Relaxed crystal structures

Ni2Ir (Cmcm), relaxed in r2SCAN:
{"group": "Cmcm", "cell": {"a": 7.682, "b": 4.436, "c": 4.221}, "sites": [["Ir", "4c", 0, 0.3248, 0.25], ["Ni", "8g", 0.3325, 0.3328, 0.25]]}

Ni2Pt (I4/mmm), relaxed in r2SCAN:
{"group": "I4/mmm", "cell": {"a": 2.661, "c": 31.239}, "sites": [["Pt", "2a", 0, 0, 0], ["Pt", "4e", 0, 0, 0.4321], ["Ni", "4e", 0, 0, 0.1252], ["Ni", "4e", 0, 0, 0.325], ["Ni", "4e", 0, 0, 0.2251]]}

Ni2Pt (P4/mmm), relaxed in r2SCAN:
{"group": "P4/mmm", "cell": {"a": 2.663, "c": 20.822}, "sites": [["Pt", "1a", 0, 0, 0], ["Pt", "2h", 0.5, 0.5, 0.1016], ["Ni", "2g", 0, 0, 0.1874], ["Ni", "2h", 0.5, 0.5, 0.2623], ["Ni", "2g", 0, 0, 0.3379], ["Ni", "2h", 0.5, 0.5, 0.4127], ["Pt", "1b", 0, 0, 0.5]]}

Ni2Pt (Amm2), relaxed in r2SCAN:
{"group": "Amm2", "cell": {"a": 7.478, "b": 3.742, "c": 31.687}, "sites": [["Pt", "2a", 0, 0, 0.0006], ["Pt", "2b", 0.5, 0, 0], ["Pt", "4c", 0.2505, 0, 0.5002], ["Pt", "2a", 0, 0, 0.5679], ["Pt", "2b", 0.5, 0, 0.567], ["Pt", "4c", 0.2478, 0, 0.0679], ["Ni", "2a", 0, 0, 0.1324], ["Pt", "2b", 0.5, 0, 0.1335], ["Pt", "4c", 0.2389, 0, 0.6333], ["Ni", "2a", 0, 0, 0.6891], ["Ni", "2b", 0.5, 0, 0.6886], ["Ni", "4c", 0.2449, 0, 0.1885], ["Ni", "2a", 0, 0, 0.2388], ["Ni", "2b", 0.5, 0, 0.2378], ["Ni", "4c", 0.2497, 0, 0.7385], ["Ni", "2a", 0, 0, 0.7884], ["Ni", "2b", 0.5, 0, 0.7882], ["Ni", "4c", 0.2532, 0, 0.2885], ["Ni", "2a", 0, 0, 0.3366], ["Ni", "2b", 0.5, 0, 0.3394], ["Ni", "4c", 0.2576, 0, 0.8382], ["Pt", "2a", 0, 0, 0.8905], ["Ni", "2b", 0.5, 0, 0.8909], ["Ni", "4c", 0.253, 0, 0.3907], ["Ni", "2a", 0, 0, 0.4444], ["Ni", "2b", 0.5, 0, 0.442], ["Ni", "4c", 0.2573, 0, 0.943]]}

Ni2Pt (Cmcm), relaxed in r2SCAN:
{"group": "Cmcm", "cell": {"a": 3.616, "b": 11.018, "c": 3.703}, "sites": [["Ni", "4c", 0, 0.0881, 0.25], ["Ni", "4c", 0, 0.749, 0.25], ["Pt", "4c", 0, 0.4113, 0.25]]}
